Relaxed structures from a DFT study of these cases:
- an O vacancy with added 2 F near the interface of amorphous Al2O3 on amorphous InGaZn4O7
- an O vacancy near the interface of amorphous Al2O3 on amorphous InGaZn4O7

They can include metastable forms and reference structures, such as a clean host or a free molecule. Learned potentials proposed many of the starting structures, and made any amorphous part.

A periodic cell (Al52F2Ga11In11O154Zn44), relaxed in HSE06:
274
Lattice="11 0 0 0 11 0 0 0 25.5228" pbc="T T T"
Al 3.623 1.348 0.033
Zn 3.572 4.391 0.036
Zn 0.56 1.342 0.181
O 5.521 3.886 0.163
O 8.564 7.764 0.164
Al 10.694 4.588 0.325
Zn 2.242 6.981 0.369
Zn 10.52 7.913 0.415
Zn 5.094 8.637 0.362
Ga 6.645 0.499 0.494
O 7.003 9.73 0.565
In 7.579 5.827 0.659
O 3.208 8.849 0.772
Zn 8.625 2.292 1.413
O 3.002 5.613 1.422
O 6.016 7.203 1.411
O 3.965 1.861 1.69
O 10.44 1.553 1.823
O 6.875 1.358 2.101
O 7.779 3.977 2.057
O 10.877 4.478 2.108
O 0.877 7.604 2.09
In 7.752 8.452 2.101
In 5.729 3.195 2.258
Zn 4.47 6.523 2.373
O 8.659 6.585 2.542
Zn 1.368 5.701 2.567
Zn 2.376 8.904 2.612
Zn 10.726 10.896 2.797
O 9.541 9.358 2.94
Ga 3.062 0.96 3.045
O 1.686 10.684 3.043
Zn 0.341 2.794 3.149
O 4.883 4.875 3.302
Zn 10.497 7.695 3.534
In 8.944 4.824 3.632
O 3.802 7.91 3.618
O 6.961 9.574 3.631
O 4.408 0.012 3.838
Zn 6.314 0.637 3.85
O 2.185 2.448 3.791
O 5.551 2.54 4.355
O 1.967 5.458 4.439
Zn 5.295 8.932 4.442
In 3.451 3.856 4.621
Ga 8.644 9.998 4.588
O 10.216 3.394 4.679
O 10.276 0.152 4.784
Zn 5.761 5.713 4.836
O 0.926 8.374 4.862
O 9.969 6.297 5.013
Zn 2.613 7.31 5.073
Zn 1.016 10.318 5.206
O 7.585 5.011 5.277
O 7.674 0.411 5.354
O 6.35 7.362 5.564
Zn 4.264 0.468 5.723
In 0.395 4.825 5.729
O 8.931 8.614 5.767
Zn 9.422 1.533 5.936
Ga 8.126 6.853 5.906
O 4.642 4.631 6.08
O 2.413 0.224 6.209
In 6.451 3.213 6.178
O 5.083 9.735 6.198
In 10.746 7.93 6.593
O 1.803 3.582 6.684
O 3.244 7.728 6.844
Zn 6.634 10.79 6.91
O 5.379 1.45 7.014
Zn 1.522 1.66 7.038
O 8.194 2.454 7.141
Zn 5.336 8.128 7.24
O 0.565 6.153 7.412
Zn 2.779 9.585 7.445
O 0.741 9.469 7.481
O 10.705 1.463 7.603
O 8.736 6.895 7.725
Zn 4.678 5.108 7.967
O 6.255 4.04 8.184
Zn 2.334 6.785 8.232
O 6.774 9.614 8.436
Ga 1.971 3.832 8.537
O 5.568 6.748 8.546
Zn 4.241 1.195 8.574
Zn 9.711 2.847 8.558
Zn 0.042 10.823 8.65
Zn 7.011 2.368 8.797
Zn 7.302 5.616 8.838
O 2.562 2.12 8.908
Zn 10.247 5.695 8.932
O 3.847 10.305 8.925
O 3.112 5.126 9.12
In 8.344 8.498 9.155
O 0.403 4.004 9.44
O 8.79 4.449 9.354
O 9.507 10.126 9.705
O 2.337 7.762 9.844
O 5.691 1.422 9.915
O 8.572 2.024 10.087
Zn 5.686 10.229 10.057
O 10.436 7.098 10.244
O 1.186 10.968 10.264
O 7.507 7.052 10.38
Zn 5.505 7.26 10.413
In 2.848 9.611 10.69
Ga 8.561 0.358 10.843
In 2.169 1.695 10.999
Ga 1.075 7.253 11.037
Ga 8.446 3.644 11.124
Zn 3.471 5.109 11.245
O 4.749 8.831 11.248
O 7.137 10.405 11.344
Ga 5.429 2.476 11.386
O 6.632 3.896 11.379
Zn 0.435 4.388 11.407
Zn 10.803 10.003 11.396
O 3.728 3.189 11.491
Zn 8.94 6.847 11.676
O 3.494 0.301 11.816
O 9.618 4.906 11.859
O 1.72 5.789 12.047
O 4.926 6.155 11.996
O 1.12 8.777 12.062
O 9.776 0.396 12.207
O 0.74 2.641 12.178
O 9.239 8.597 12.509
Zn 6.458 5.298 12.797
O 8.51 2.621 12.909
Zn 4.68 7.887 13.019
Zn 7.641 9.558 12.99
O 5.699 1.603 13.092
Ga 10.236 1.913 13.185
Al 4.186 0.548 13.393
Zn 10.76 8.317 13.527
O 8.014 6.182 13.638
Zn 9.636 5.155 13.819
O 2.951 7.649 13.957
Ga 7.137 2.404 14.106
Zn 4.325 3.319 14.074
Al 2.027 6.118 14.082
O 6.362 8.312 14.107
O 3.265 1.724 14.201
Zn 1.602 2.676 14.173
O 2.717 4.459 14.249
O 0.204 6.579 14.239
O 4.306 9.982 14.288
O 0.346 1.111 14.387
O 10.534 3.625 14.445
O 6.19 4.048 14.353
O 7.257 10.635 14.614
F 0.929 9.336 14.744
Al 7.585 7.292 14.972
Al 2.881 9.062 15.055
Al 5.837 9.768 15.254
Al 0.482 0.047 15.718
O 7.836 1.889 15.759
O 9.086 7.816 15.808
F 2.321 10.644 15.795
O 9.778 10.406 15.934
Al 8.198 0.185 15.965
O 4.337 5.683 16.011
O 1.808 6.013 16.014
Al 5.89 4.774 16.074
Al 0.171 6.716 16.061
O 4.571 3.242 16.177
Al 10.771 3.778 16.155
Al 2.962 4.431 16.17
O 6.795 6.38 16.222
O 1.498 3.247 16.292
O 5.334 0.154 16.555
O 10.103 5.425 16.603
O 3.186 8.34 16.63
O 6.404 8.903 16.7
O 7.372 4.156 17.007
Al 9.739 8.968 16.958
Al 4.81 1.767 17.108
O 0.353 8.214 17.055
O 0.553 0.736 17.279
O 9.794 2.963 17.29
Al 3.503 6.503 17.401
Al 7.942 2.521 17.528
Al 1.575 2.039 17.622
Al 8.568 5.319 17.582
O 7.767 0.026 17.705
Al 6.426 7.449 17.786
O 3.243 1.513 17.936
O 3.066 4.736 17.949
Al 1.927 8.617 17.874
Al 6.108 10.249 17.967
O 6.146 2.32 18.2
O 5.02 6.566 18.434
O 7.785 6.587 18.555
O 2.421 7.172 18.659
O 9.484 9.427 18.659
O 2.181 10.05 18.809
O 1.082 3.014 18.986
O 8.768 1.908 19.105
Al 10.169 3.085 19.136
O 5.996 8.823 19.07
Al 8.966 0.151 19.227
Al 3.325 0.32 19.239
O 9.168 4.593 19.155
O 5.085 0.123 19.31
Al 2.51 4.227 19.517
Al 5.734 3.101 19.708
O 3.942 3.115 20.105
O 6.441 4.695 20.053
O 1.125 5.328 20.104
Al 5.182 5.935 20.073
O 0.725 8.421 20.14
Al 9.995 8.516 20.065
Al 8.16 5.647 20.168
O 10.665 0.26 20.274
Al 2.02 6.968 20.358
Al 1.164 10.157 20.415
O 9.306 7.021 20.471
O 7.766 10.808 20.544
O 3.568 5.577 20.645
Al 5.055 8.643 20.561
Al 6.112 0.343 20.84
O 2.449 0.407 20.777
O 10.508 3.029 20.972
O 3.324 8.339 20.976
O 5.908 2.065 21.13
O 5.861 7.154 21.183
Al 0.557 4.361 21.427
O 9.527 9.198 21.649
O 5.31 9.989 21.649
Al 10.743 1.428 21.681
Al 4.273 2.63 21.838
O 2.178 3.772 22.041
O 8.368 5.561 22.033
O 1.847 6.658 22.153
Al 9.03 7.305 22.197
Al 8.407 10.493 22.221
O 0.948 10.083 22.354
O 9.237 1.127 22.533
Al 3.285 5.335 22.512
Al 2.354 0.319 22.569
O 3.963 1.149 22.756
O 4.716 4.077 22.818
Al 2.991 8.072 22.75
O 1.077 1.618 22.927
O 6.841 0.327 22.987
O 10.783 4.83 22.964
O 7.633 7.941 23.006
Al 5.981 7.216 23.079
O 4.221 6.824 23.159
Al 8.956 4.591 23.34
O 10.443 7.502 23.271
O 7.559 3.383 23.399
Al 10.617 9.318 23.364
Al 5.075 10.571 23.372
Al 7.9 1.662 23.546
O 3.261 9.852 23.477
Al 0.825 6.363 23.654
Al 1.653 3.268 23.764
O 8.964 9.95 23.89
Al 6.045 4.219 24
O 2.282 5.092 24.087
O 5.754 8.871 24.079
O 6.541 5.879 24.212
O 1.95 7.875 24.223
Al 7.7 8.895 24.547
O 3.018 2.736 24.759
Al 2.125 9.576 24.998
O 5.051 0.417 25.07
O 0.394 3.166 25.085
O 9.079 4.745 25.121
O 0.303 9.545 25.073
O 8.016 1.475 25.268
O 0.348 6.158 25.418
O 2.179 0.322 25.501

A periodic cell (Al52F2Ga11In11O154Zn44), relaxed in HSE06:
274
Lattice="11 0 0 0 11 0 0 0 25.5228" pbc="T T T"
Al 3.627 1.347 0.028
Zn 3.578 4.392 0.037
Zn 0.559 1.338 0.151
O 5.523 3.879 0.164
O 8.568 7.759 0.168
Al 10.693 4.588 0.335
Zn 2.252 6.966 0.35
Zn 10.523 7.907 0.424
Zn 5.094 8.639 0.363
Ga 6.657 0.499 0.494
O 7.012 9.732 0.564
In 7.578 5.828 0.662
O 3.206 8.837 0.77
Zn 8.632 2.295 1.411
O 2.998 5.609 1.423
O 6.011 7.205 1.414
O 3.962 1.857 1.689
O 10.447 1.552 1.806
O 6.879 1.358 2.102
O 7.779 3.973 2.054
O 10.867 4.474 2.119
O 0.871 7.598 2.096
In 7.75 8.447 2.094
In 5.73 3.188 2.244
Zn 4.465 6.522 2.365
O 8.648 6.582 2.548
Zn 1.362 5.701 2.563
Zn 2.37 8.89 2.601
Zn 10.723 10.885 2.751
O 9.542 9.355 2.911
Ga 3.061 0.953 3.036
O 1.684 10.675 3.033
Zn 0.337 2.78 3.144
O 4.88 4.866 3.281
Zn 10.488 7.694 3.533
In 8.95 4.813 3.622
O 3.793 7.904 3.614
O 6.957 9.584 3.607
O 4.397 0.003 3.841
Zn 6.301 0.632 3.84
O 2.177 2.432 3.791
O 5.529 2.532 4.341
O 1.964 5.448 4.433
Zn 5.293 8.934 4.412
In 3.45 3.848 4.594
Ga 8.645 10.009 4.553
O 10.276 0.154 4.745
O 10.21 3.374 4.681
Zn 5.757 5.708 4.807
O 0.918 8.375 4.863
O 9.971 6.283 4.997
Zn 2.599 7.303 5.066
Zn 1.025 10.324 5.14
O 7.671 0.409 5.332
O 7.58 5.007 5.258
O 6.345 7.362 5.514
Zn 4.249 0.442 5.732
In 0.394 4.815 5.722
O 8.936 8.61 5.71
Zn 9.417 1.538 5.887
Ga 8.123 6.861 5.852
In 6.437 3.214 6.144
O 4.633 4.63 6.054
O 2.393 0.197 6.206
O 5.105 9.728 6.177
In 10.731 7.931 6.587
O 1.785 3.571 6.69
O 3.22 7.726 6.838
Zn 6.643 10.782 6.893
O 5.368 1.442 7.021
Zn 1.51 1.649 7.018
O 8.166 2.428 7.1
Zn 5.28 8.105 7.179
O 0.565 6.151 7.396
O 0.716 9.435 7.527
Zn 2.719 9.567 7.471
O 10.689 1.446 7.571
O 8.729 6.919 7.671
Zn 4.653 5.078 7.948
O 6.244 4.031 8.157
Zn 2.324 6.773 8.239
Zn 9.684 2.835 8.475
Ga 1.952 3.81 8.548
O 5.56 6.738 8.471
O 6.772 9.659 8.454
Zn 4.202 1.162 8.567
Zn 6.931 2.313 8.721
Zn 7.299 5.641 8.708
Zn 0.039 10.828 8.657
O 2.529 2.09 8.9
Zn 10.298 5.691 8.929
O 3.8 10.283 8.932
O 3.106 5.102 9.109
In 8.317 8.479 9.114
O 8.793 4.472 9.204
O 0.393 3.994 9.46
O 9.465 10.116 9.642
O 5.654 1.407 9.907
O 2.353 7.716 9.865
O 8.524 2.046 10.02
Zn 5.653 10.217 10.059
O 7.503 7.008 10.314
O 10.458 7.061 10.26
Zn 5.496 7.232 10.338
O 1.144 10.953 10.289
Ga 8.489 0.345 10.704
In 2.816 9.584 10.718
Ga 8.401 3.717 10.911
In 2.152 1.67 11.001
Ga 1.085 7.24 11.076
Zn 3.457 5.086 11.25
O 4.757 8.801 11.201
Ga 5.404 2.439 11.394
O 6.64 3.83 11.389
Zn 0.409 4.394 11.447
Zn 10.734 9.929 11.395
O 7.078 10.484 11.37
O 3.706 3.161 11.461
Zn 8.92 6.82 11.655
O 3.499 0.283 11.82
O 9.549 4.86 11.778
O 4.959 6.119 11.918
O 9.691 0.414 12.066
O 1.719 5.763 12.074
O 1.145 8.783 12.061
O 0.695 2.614 12.161
O 9.215 8.602 12.368
Zn 6.428 5.25 12.788
Zn 4.836 7.856 12.94
Zn 7.715 9.649 12.988
Ga 10.191 1.822 13.056
O 5.641 1.641 13.16
O 8.583 2.775 13.152
Al 4.111 0.56 13.425
O 7.996 6.173 13.604
Zn 10.655 8.339 13.559
Zn 9.28 4.751 13.746
O 3.153 7.568 13.914
Zn 4.333 3.243 14.131
Al 2.087 6.128 14.081
O 6.43 8.377 14.08
F 10.708 10.158 14.118
O 3.119 1.713 14.185
Ga 7.12 2.369 14.196
Zn 1.53 2.86 14.164
O 2.831 4.499 14.257
O 4.372 10.029 14.33
O 6.231 4.057 14.376
O 0.472 6.912 14.351
O 10.879 4.221 14.479
O 0.04 1.586 14.606
O 7.317 10.713 14.642
Al 7.634 7.331 14.94
Al 3.123 8.914 15.008
F 1.818 10.027 15.044
Al 5.904 9.815 15.253
Al 0.268 0.133 15.513
O 9.066 7.999 15.746
O 7.755 1.921 15.891
Al 8.098 0.225 16.124
Al 5.975 4.831 16.07
O 4.423 5.699 16.059
O 1.95 6.037 16.085
Al 0.344 6.79 16.1
O 4.628 3.236 16.173
Al 10.907 3.976 16.183
Al 3.064 4.445 16.191
O 6.85 6.448 16.209
O 1.592 3.321 16.309
O 9.711 10.624 16.28
O 5.378 0.205 16.567
O 3.293 8.412 16.654
O 6.345 8.926 16.712
O 10.223 5.606 16.758
O 1.004 0.58 16.98
O 7.463 4.252 16.996
O 0.425 8.349 16.986
Al 9.768 9.027 16.98
Al 4.905 1.812 17.166
O 9.889 3.078 17.24
Al 3.527 6.502 17.43
Al 1.68 2.019 17.517
Al 8.018 2.645 17.556
Al 8.662 5.391 17.628
Al 6.444 7.47 17.791
Al 1.988 8.708 17.841
O 7.676 10.974 17.838
O 3.339 1.567 17.976
O 3.151 4.734 17.985
Al 6.049 10.239 18.003
O 6.221 2.411 18.251
O 5.044 6.586 18.457
O 7.805 6.614 18.587
O 2.41 7.221 18.631
O 9.492 9.393 18.701
O 1.135 2.937 18.931
O 2.241 10.074 18.868
O 8.894 1.876 19.006
Al 10.256 3.091 19.102
O 5.979 8.827 19.099
Al 8.944 0.116 19.227
O 9.165 4.563 19.182
O 5.096 0.161 19.343
Al 3.341 0.386 19.288
Al 2.538 4.185 19.51
Al 5.752 3.126 19.766
O 3.959 3.104 20.148
O 6.456 4.718 20.098
O 1.153 5.292 20.074
Al 5.195 5.956 20.09
Al 10.022 8.501 20.098
Al 8.171 5.643 20.194
O 0.748 8.42 20.176
O 10.691 0.24 20.286
Al 2.033 6.966 20.339
Al 1.195 10.153 20.444
O 9.353 6.992 20.501
Al 5.052 8.652 20.587
O 7.787 10.839 20.584
O 3.581 5.586 20.654
O 2.454 0.437 20.823
Al 6.128 0.354 20.863
O 10.562 3.022 20.944
O 3.326 8.338 20.989
O 5.926 2.075 21.177
O 5.864 7.17 21.21
Al 0.579 4.367 21.428
Al 10.763 1.425 21.675
O 9.531 9.188 21.672
O 5.312 10.004 21.665
Al 4.278 2.627 21.878
O 2.19 3.771 22.055
O 8.361 5.565 22.058
O 1.841 6.641 22.143
Al 9.035 7.304 22.216
Al 8.429 10.501 22.243
O 0.961 10.079 22.387
O 9.255 1.141 22.543
Al 3.289 5.338 22.514
Al 2.358 0.324 22.608
O 3.971 1.151 22.802
O 4.719 4.083 22.837
Al 2.987 8.068 22.752
O 6.856 0.323 23.015
O 1.075 1.621 22.954
O 10.787 4.822 22.961
O 7.638 7.942 23.022
Al 5.981 7.221 23.094
O 4.217 6.826 23.174
O 10.444 7.497 23.295
O 7.566 3.386 23.408
Al 8.964 4.59 23.351
Al 10.627 9.312 23.383
Al 5.082 10.568 23.389
O 3.272 9.844 23.489
Al 7.911 1.667 23.552
Al 0.826 6.358 23.655
Al 1.65 3.275 23.773
O 8.98 9.954 23.909
Al 6.053 4.222 24.007
O 2.283 5.098 24.094
O 5.758 8.871 24.087
O 6.536 5.884 24.229
O 1.941 7.872 24.217
Al 7.709 8.898 24.553
O 3.012 2.74 24.77
Al 2.128 9.57 24.999
O 5.057 0.409 25.088
O 0.393 3.173 25.092
O 9.082 4.747 25.128
O 0.308 9.541 25.096
O 8.027 1.479 25.274
O 0.353 6.153 25.425
O 2.184 0.32 25.488
